Relaxed structures: P6/mmm ThNi2(10-11) on Fd-3m LaNi2(100)

5 cells of ThNi2(10-11) on 4 of LaNi2(100), with [10-1-2] along [011]; the film is strained by +1.2% and −0.1% in the plane and −0.9% along its normal. The learned potential PET-MAD placed the film on the substrate, for up to three pairs of terminations. DFT then relaxed up to 6 Å on each side of the interface, with the rest of the substrate held and the rest of the film rigid, and the same atoms of each slab alone.

The interface (28 La, 106 Ni and 25 Th atoms), relaxed in r2SCAN+rVV10:
159
Lattice="-10.2909 0 0 -5.1454 -10.2909 0 0 0 38.4" pbc="T T F"
La -12.866 -5.157 7.318
La -7.72 -5.157 7.318
La -7.72 -0.011 7.318
La -2.575 -0.011 7.318
Ni -10.291 -9.047 8.406
Ni -5.145 -9.047 8.406
Ni -10.291 -6.397 8.413
Ni -5.145 -6.397 8.413
Ni -10.291 -3.902 8.406
Ni -5.145 -3.902 8.406
Ni -10.291 -1.252 8.413
Ni -5.145 -1.252 8.413
La -12.863 -7.728 9.18
La -7.718 -7.728 9.18
La -7.718 -2.583 9.18
La -2.572 -2.583 9.18
Ni -11.631 -5.149 10.073
Ni -8.953 -5.149 10.071
Ni -6.486 -5.149 10.073
Ni -3.808 -5.149 10.071
Ni -8.953 -0.004 10.071
Ni -6.485 -0.003 10.073
Ni -3.808 -0.004 10.071
Ni -1.34 -0.003 10.073
La -10.289 -7.718 11.014
La -5.143 -7.718 11.014
La -10.289 -2.572 11.014
La -5.143 -2.572 11.014
Ni -12.863 -9 11.9
Ni -7.717 -9 11.9
Ni -12.863 -6.438 11.899
Ni -7.717 -6.438 11.899
Ni -7.717 -3.854 11.9
Ni -2.572 -3.854 11.9
Ni -7.717 -1.292 11.899
Ni -2.572 -1.292 11.899
La -10.291 -5.145 12.801
La -5.145 -5.145 12.801
La -5.145 0 12.801
La 0 0 12.801
Ni -11.577 -7.718 13.711
Ni -9.005 -7.718 13.711
Ni -6.432 -7.718 13.711
Ni -3.859 -7.718 13.711
Ni -9.005 -2.573 13.711
Ni -6.432 -2.573 13.711
Ni -3.859 -2.573 13.711
Ni -1.286 -2.573 13.711
La -12.88 -10.283 14.621
La -7.717 -10.285 14.63
La -12.863 -5.153 14.633
La -7.732 -5.154 14.62
Ni -10.289 -8.962 15.503
Ni -5.152 -9.03 15.542
Ni -5.146 -6.476 15.505
Ni -10.297 -6.409 15.54
Ni -5.124 -3.872 15.474
Ni -10.287 -3.846 15.539
Ni -10.29 -1.301 15.541
Ni -5.125 -1.275 15.473
La -12.833 -7.708 16.498
La -7.684 -7.729 16.498
La -7.733 -2.574 16.477
La -2.41 -2.572 16.47
Ni -11.53 -10.239 17.234
Ni -6.385 -5.192 17.235
Ni -9.042 -10.21 17.271
Ni -3.898 -5.228 17.274
Ni -9.007 -5.073 17.296
Ni -9.006 -0.078 17.297
Ni -11.596 -5.074 17.375
Ni -1.304 -0.068 17.38
La -5.051 -2.571 18.155
La -5.121 -8.06 18.479
La -10.268 -7.372 18.475
La -10.225 -2.572 18.513
Ni -12.774 -9.114 19.042
Ni -7.628 -6.325 19.041
Ni -7.842 -9.035 19.119
Ni -12.982 -6.403 19.118
Ni -2.774 -3.98 19.136
Ni -7.556 -3.939 19.105
Ni -7.551 -1.209 19.104
Ni -2.777 -1.167 19.142
Ni -5.285 -5.084 19.356
Ni -5.282 -0.061 19.352
Ni -8.911 -2.571 20.827
Ni -13.957 -7.783 20.929
Ni -8.821 -7.645 20.931
Ni -8.796 -5.078 20.939
Ni -8.797 -0.065 20.937
Ni -8.876 -10.126 21.093
Ni -3.729 -5.307 21.092
Th -11.382 -4.725 21.088
Ni -3.385 -2.587 21.088
Th -1.093 -0.419 21.086
Th -6.156 -2.57 21.212
Th -11.452 -8.867 21.365
Th -6.311 -6.578 21.364
Ni -7.479 -8.763 22.794
Ni -12.626 -6.662 22.794
Ni -7.331 -4.592 23.013
Ni -7.337 -0.547 23.02
Ni -1.896 -2.567 23.075
Th -14.43 -8.746 23.524
Th -9.286 -6.682 23.528
Th -9.274 -2.572 23.511
Th -4.039 -4.546 23.593
Th -4.035 -0.584 23.596
Ni -11.476 -4.742 23.919
Ni -1.182 -0.394 23.915
Ni -11.578 -8.673 24.021
Ni -6.428 -6.749 24.018
Ni -6.39 -2.568 23.961
Ni -9.814 -8.729 25.604
Ni -4.669 -6.671 25.604
Ni -9.814 -4.613 25.604
Ni -4.668 -2.555 25.604
Ni -9.814 -0.496 25.604
Th -6.846 -8.73 26.02
Th -11.992 -6.672 26.02
Th -6.846 -4.614 26.02
Th -1.701 -2.555 26.02
Th -6.846 -0.497 26.02
Ni -14.172 -8.73 26.44
Ni -9.027 -6.672 26.44
Ni -3.881 -4.614 26.44
Ni -9.027 -2.556 26.44
Ni -3.881 -0.497 26.44
Ni -12.563 -8.739 28.133
Ni -7.418 -6.681 28.133
Ni -12.563 -4.622 28.133
Ni -7.418 -2.564 28.133
Ni -2.272 -0.506 28.133
Th -9.647 -8.739 28.488
Th -4.502 -6.681 28.488
Th -9.647 -4.623 28.488
Th -4.502 -2.565 28.488
Th -9.647 -0.507 28.488
Ni -6.693 -8.738 29.069
Ni -11.838 -6.68 29.069
Ni -6.693 -4.622 29.069
Ni -1.547 -2.564 29.069
Ni -6.693 -0.505 29.069
Ni -5.009 -8.752 30.704
Ni -10.154 -6.694 30.704
Ni -5.008 -4.636 30.704
Ni -10.154 -2.578 30.704
Ni -5.008 -0.52 30.704
Th -12.287 -8.74 31.005
Th -7.141 -6.682 31.005
Th -12.287 -4.624 31.005
Th -7.141 -2.565 31.005
Th -1.996 -0.507 31.005
Ni -9.132 -8.752 31.14
Ni -3.986 -6.694 31.14
Ni -9.132 -4.636 31.14
Ni -3.986 -2.578 31.14
Ni -9.132 -0.52 31.14

The strained slab of P6/mmm ThNi2(10-11) alone (50 Ni and 25 Th atoms), relaxed in r2SCAN+rVV10:
75
Lattice="-10.2909 0 0 -5.1454 -10.2909 0 0 0 24" pbc="T T F"
Ni -4.663 -8.753 6.892
Ni -9.808 -6.697 6.892
Ni -4.671 -4.638 6.896
Ni -9.822 -2.58 6.898
Ni -4.673 -0.521 6.897
Th -11.72 -8.747 6.972
Th -6.575 -6.693 6.973
Th -11.722 -4.635 6.972
Th -6.579 -2.576 6.971
Th -1.433 -0.514 6.971
Ni -8.716 -8.756 7.339
Ni -3.57 -6.695 7.34
Ni -8.72 -4.637 7.341
Ni -3.577 -2.58 7.339
Ni -8.722 -0.523 7.34
Ni -6.924 -8.744 8.905
Ni -12.068 -6.687 8.905
Ni -6.92 -4.629 8.899
Ni -1.775 -2.57 8.896
Ni -6.921 -0.511 8.897
Th -14.347 -8.749 9.482
Th -9.202 -6.689 9.483
Th -4.056 -4.63 9.484
Th -9.201 -2.573 9.484
Th -4.056 -0.516 9.484
Ni -11.423 -8.742 9.904
Ni -6.277 -6.682 9.904
Ni -11.424 -4.623 9.904
Ni -6.279 -2.566 9.904
Ni -1.133 -0.509 9.904
Ni -9.802 -8.746 11.591
Ni -4.656 -6.688 11.591
Ni -9.802 -4.63 11.591
Ni -4.656 -2.572 11.591
Ni -9.802 -0.514 11.591
Th -6.834 -8.747 12.007
Th -11.979 -6.689 12.007
Th -6.834 -4.631 12.007
Th -1.689 -2.573 12.007
Th -6.834 -0.514 12.007
Ni -14.16 -8.747 12.427
Ni -9.014 -6.689 12.427
Ni -3.869 -4.631 12.427
Ni -9.014 -2.573 12.427
Ni -3.869 -0.515 12.427
Ni -12.551 -8.756 14.12
Ni -7.405 -6.698 14.12
Ni -12.551 -4.64 14.12
Ni -7.405 -2.581 14.12
Ni -2.26 -0.523 14.12
Th -9.634 -8.756 14.475
Th -4.489 -6.698 14.475
Th -9.634 -4.64 14.475
Th -4.489 -2.582 14.475
Th -9.634 -0.524 14.475
Ni -6.68 -8.755 15.056
Ni -11.826 -6.697 15.056
Ni -6.68 -4.639 15.056
Ni -1.535 -2.581 15.056
Ni -6.68 -0.523 15.056
Ni -4.996 -8.77 16.691
Ni -10.142 -6.712 16.691
Ni -4.996 -4.653 16.691
Ni -10.142 -2.595 16.691
Ni -4.996 -0.537 16.691
Th -12.274 -8.757 16.992
Th -7.129 -6.699 16.992
Th -12.274 -4.641 16.992
Th -7.129 -2.583 16.992
Th -1.984 -0.524 16.992
Ni -9.119 -8.769 17.127
Ni -3.974 -6.711 17.127
Ni -9.119 -4.653 17.127
Ni -3.974 -2.595 17.127
Ni -9.119 -0.537 17.127

The interface (28 La, 106 Ni and 25 Th atoms), relaxed in r2SCAN+rVV10:
159
Lattice="-10.2909 0 0 -5.1454 -10.2909 0 0 0 38.4" pbc="T T F"
La -12.882 -7.696 6.686
La -7.737 -7.696 6.686
La -7.737 -2.551 6.686
La -2.591 -2.551 6.686
Ni -12.903 -10.283 7.157
Ni -7.758 -10.283 7.157
Ni -7.758 -5.137 7.157
Ni -2.612 -5.137 7.157
La -10.292 -10.278 8.99
La -5.147 -10.278 8.99
La -10.292 -5.133 8.99
La -5.147 -5.133 8.99
Ni -12.861 -8.934 9.073
Ni -7.716 -8.934 9.073
Ni -12.86 -6.499 9.075
Ni -7.714 -6.499 9.075
Ni -7.716 -3.788 9.073
Ni -2.571 -3.788 9.073
Ni -7.714 -1.354 9.075
Ni -2.569 -1.354 9.075
Ni -11.493 -7.718 10.659
Ni -9.086 -7.718 10.66
Ni -6.347 -7.718 10.659
Ni -3.941 -7.718 10.66
Ni -11.493 -2.573 10.659
Ni -9.086 -2.572 10.66
Ni -6.347 -2.573 10.659
Ni -3.941 -2.572 10.66
La -7.721 -5.147 11.444
La -2.576 -5.147 11.444
La -7.721 -0.002 11.444
La -2.576 -0.002 11.444
Ni -10.292 -9.036 12.375
Ni -5.147 -9.036 12.375
Ni -10.291 -6.399 12.378
Ni -5.146 -6.399 12.378
Ni -10.292 -3.891 12.375
Ni -5.147 -3.891 12.375
Ni -10.291 -1.253 12.378
Ni -5.146 -1.253 12.378
La -12.864 -7.718 13.269
La -7.718 -7.718 13.269
La -7.718 -2.573 13.269
La -2.573 -2.573 13.269
Ni -11.661 -5.146 14.094
Ni -8.929 -5.106 14.1
Ni -11.521 -10.229 14.201
Ni -9.04 -10.249 14.193
Ni -3.916 -5.163 14.194
Ni -6.38 -5.133 14.181
Ni -9.041 -0.054 14.217
Ni -1.264 -0.065 14.193
La -5.125 -7.789 15.037
La -5.163 -2.561 15.072
La -10.333 -7.22 15.3
La -10.288 -2.946 15.264
Ni -12.838 -9.076 15.938
Ni -7.753 -9.024 15.924
Ni -12.945 -6.432 15.943
Ni -7.671 -6.241 15.926
Ni -2.6 -4.03 15.94
Ni -7.651 -3.806 15.942
Ni -7.666 -1.171 15.941
Ni -2.589 -1.319 15.954
La -10.131 -10.224 17.038
La -0.313 -0.059 17.081
La -5.234 -5.223 17.162
Ni -6.452 -7.617 17.526
Ni -9.012 -7.517 17.471
Ni -3.907 -2.765 17.517
Ni -14.095 -7.838 17.577
Ni -11.567 -2.794 17.602
Ni -8.932 -2.308 17.596
Ni -11.629 -7.855 17.694
Ni -6.475 -2.438 17.72
La -8.38 -4.561 18.778
La -12.541 -5.567 18.874
La -12.949 -10.173 19.088
Ni -10.231 -6.824 19.381
Ni -5.208 -3.608 19.429
Ni -5.024 -8.042 19.515
La -2.706 -1.804 19.531
La -7.83 -8.419 19.565
Ni -10.207 -2.147 19.562
Ni -3.538 -4.089 21.144
Ni -13.757 -8.133 21.237
Ni -8.755 -6.1 21.185
Ni -8.608 -1.974 21.233
Ni -8.849 -10.26 21.477
Th -5.546 -6.038 21.484
Th -5.638 -2.064 21.558
Th -10.751 -8.142 21.677
Th -10.644 -3.982 21.732
Th -5.431 -10.198 21.756
Ni -7.775 -4.076 21.936
Ni -12.921 -6.077 22.005
Ni -12.886 -10.208 22.077
Ni -7.843 -8.117 22.278
Ni -2.725 -2.078 22.288
Ni -6.13 -4.029 23.634
Ni -11.16 -10.228 23.702
Ni -6.037 -8.062 23.732
Ni -11.268 -6.066 23.692
Ni -11.216 -1.932 23.779
Th -8.289 -6.02 24.127
Th -3.167 -4.07 24.132
Th -8.278 -10.191 24.205
Th -13.408 -8.113 24.155
Th -8.246 -1.959 24.163
Ni -5.301 -10.139 24.598
Ni -10.476 -8.12 24.585
Ni -5.317 -6.014 24.573
Ni -10.487 -4.021 24.605
Ni -5.306 -2.015 24.563
Ni -13.993 -10.173 26.284
Ni -8.848 -8.115 26.284
Ni -3.702 -6.057 26.284
Ni -8.848 -3.999 26.284
Ni -3.702 -1.941 26.284
Th -11.025 -10.174 26.701
Th -5.88 -8.116 26.701
Th -11.025 -6.058 26.701
Th -5.88 -4 26.701
Th -11.025 -1.941 26.701
Ni -8.06 -10.174 27.12
Ni -13.206 -8.116 27.12
Ni -8.06 -6.058 27.12
Ni -2.915 -4 27.12
Ni -8.06 -1.942 27.12
Ni -6.451 -10.183 28.813
Ni -11.597 -8.125 28.813
Ni -6.451 -6.067 28.813
Ni -11.597 -4.008 28.813
Ni -6.451 -1.95 28.813
Th -13.826 -10.184 29.168
Th -8.68 -8.125 29.168
Th -3.535 -6.067 29.168
Th -8.68 -4.009 29.168
Th -3.535 -1.951 29.168
Ni -10.872 -10.182 29.749
Ni -5.726 -8.124 29.749
Ni -10.872 -6.066 29.749
Ni -5.726 -4.008 29.749
Ni -10.872 -1.95 29.749
Ni -9.187 -10.197 31.384
Ni -14.333 -8.138 31.384
Ni -9.187 -6.08 31.384
Ni -4.042 -4.022 31.384
Ni -9.187 -1.964 31.384
Th -6.175 -10.184 31.685
Th -11.32 -8.126 31.685
Th -6.175 -6.068 31.685
Th -11.32 -4.01 31.685
Th -6.175 -1.951 31.685
Ni -13.31 -10.197 31.82
Ni -8.165 -8.138 31.82
Ni -13.31 -6.08 31.82
Ni -8.165 -4.022 31.82
Ni -3.02 -1.964 31.82

The interface (28 La, 106 Ni and 25 Th atoms), relaxed in r2SCAN+rVV10:
159
Lattice="-10.2909 0 0 -5.1454 -10.2909 0 0 0 38.4" pbc="T T F"
Ni -10.287 -9.006 7.513
Ni -5.142 -9.006 7.513
Ni -10.289 -6.428 7.516
Ni -5.143 -6.428 7.516
Ni -10.287 -3.86 7.513
Ni -5.142 -3.86 7.513
Ni -10.289 -1.283 7.516
Ni -5.143 -1.283 7.516
La -12.864 -7.71 7.554
La -7.719 -7.71 7.554
La -7.719 -2.564 7.554
La -2.573 -2.564 7.554
Ni -14.068 -10.289 9.039
Ni -8.923 -10.289 9.039
Ni -11.656 -5.146 9.041
Ni -8.923 -5.144 9.039
Ni -6.511 -5.146 9.041
Ni -3.778 -5.144 9.039
Ni -6.511 0 9.041
Ni -1.365 0 9.041
La -10.29 -7.72 9.845
La -5.145 -7.72 9.845
La -10.29 -2.575 9.845
La -5.145 -2.575 9.845
Ni -12.861 -8.97 10.766
Ni -7.716 -8.97 10.766
Ni -12.863 -6.466 10.764
Ni -7.718 -6.466 10.764
Ni -7.716 -3.825 10.766
Ni -2.571 -3.825 10.766
Ni -7.718 -1.32 10.764
Ni -2.572 -1.32 10.764
La -10.289 -5.148 11.655
La -5.144 -5.148 11.655
La -10.289 -0.002 11.655
La -5.144 -0.002 11.655
Ni -11.577 -7.718 12.577
Ni -9.005 -7.718 12.577
Ni -6.432 -7.718 12.577
Ni -3.859 -7.718 12.577
Ni -9.005 -2.573 12.577
Ni -6.432 -2.573 12.577
Ni -3.859 -2.573 12.577
Ni -1.286 -2.573 12.577
La -7.718 -5.145 13.487
La -2.573 -5.145 13.487
La -7.718 0 13.487
La -2.573 0 13.487
Ni -10.304 -9.007 14.279
Ni -10.28 -6.434 14.348
Ni -5.163 -1.283 14.279
Ni -5.145 -9.016 14.415
Ni -5.144 -6.421 14.404
Ni -10.284 -3.868 14.402
Ni -5.134 -3.855 14.352
Ni -10.295 -1.276 14.416
La -13.094 -7.735 15.333
La -7.945 -2.551 15.344
La -7.496 -7.679 15.375
La -2.351 -2.615 15.374
Ni -3.851 0 16.006
Ni -11.669 -10.288 16.091
Ni -11.554 -5.158 16.149
Ni -3.855 -5.175 16.184
Ni -9.001 -5.117 16.183
Ni -6.408 -5.131 16.151
Ni -1.247 0 16.215
Ni -9.113 -0.003 16.325
La -10.326 -7.884 16.756
La -5.182 -2.396 16.763
La -5.083 -7.805 17.711
La -10.231 -2.5 17.706
Ni -7.826 -9.02 17.814
Ni -2.683 -1.263 17.812
Ni -12.899 -9.092 18.047
Ni -12.869 -6.491 17.974
Ni -7.726 -3.805 17.973
Ni -7.689 -6.331 18.072
Ni -2.549 -3.973 18.072
Ni -7.756 -1.198 18.054
La -10.328 -5.615 18.706
La -5.189 -4.677 18.704
La -10.254 -10.273 18.799
La -0.845 -0.01 19.493
Ni -11.556 -8.047 19.901
Ni -6.411 -2.238 19.896
Ni -6.311 -6.339 20.325
Ni -11.467 -3.95 20.305
Th -8.402 -7.873 20.691
Th -3.27 -2.413 20.67
Th -13.167 -10.285 20.804
Th -13.368 -6.335 20.872
Th -8.223 -3.949 20.876
Ni -5.543 -8.376 21.314
Ni -10.712 -1.917 21.335
Ni -5.306 -0.035 21.318
Ni -10.573 -6.069 21.379
Ni -5.432 -4.223 21.384
Ni -2.447 -0.001 21.71
Ni -13.911 -8.281 22.815
Ni -8.776 -2.005 22.816
Ni -8.74 -6.131 22.942
Ni -3.598 -4.142 22.944
Ni -9.24 -10.286 23.337
Th -10.916 -8.137 23.298
Th -5.776 -6.255 23.324
Th -10.934 -4.027 23.314
Th -5.765 -2.15 23.306
Th -5.581 -10.28 23.456
Ni -2.671 -1.95 23.547
Ni -7.836 -8.321 23.566
Ni -13.027 -6.219 23.729
Ni -7.881 -4.059 23.727
Ni -7.827 -0.004 23.727
Ni -11.407 -10.289 25.455
Ni -6.261 -8.231 25.455
Ni -11.407 -6.173 25.455
Ni -6.261 -4.115 25.455
Ni -1.116 -2.057 25.455
Th -13.585 -8.232 25.872
Th -8.439 -6.174 25.872
Th -3.294 -4.116 25.872
Th -8.439 -2.057 25.872
Th -3.294 0.001 25.872
Ni -10.619 -8.232 26.291
Ni -5.474 -6.174 26.291
Ni -10.619 -4.116 26.291
Ni -5.474 -2.058 26.291
Ni -0.329 0.001 26.291
Ni -9.01 -8.241 27.984
Ni -3.865 -6.183 27.984
Ni -9.01 -4.124 27.984
Ni -3.865 -2.066 27.984
Ni -9.01 -0.008 27.984
Th -6.094 -8.241 28.339
Th -11.24 -6.183 28.339
Th -6.094 -4.125 28.339
Th -11.24 -2.067 28.339
Th -6.094 -0.009 28.339
Ni -13.431 -8.24 28.92
Ni -8.285 -6.182 28.92
Ni -3.14 -4.124 28.92
Ni -8.285 -2.066 28.92
Ni -3.14 -0.007 28.92
Ni -11.747 -8.254 30.555
Ni -6.601 -6.196 30.555
Ni -11.747 -4.138 30.555
Ni -6.601 -2.08 30.555
Ni -1.456 -0.022 30.555
Th -8.734 -8.242 30.856
Th -3.589 -6.184 30.856
Th -8.734 -4.125 30.856
Th -3.589 -2.067 30.856
Th -8.734 -0.009 30.856
Ni -5.579 -8.254 30.991
Ni -10.724 -6.196 30.991
Ni -5.579 -4.138 30.991
Ni -10.724 -2.08 30.991
Ni -5.579 -0.022 30.991
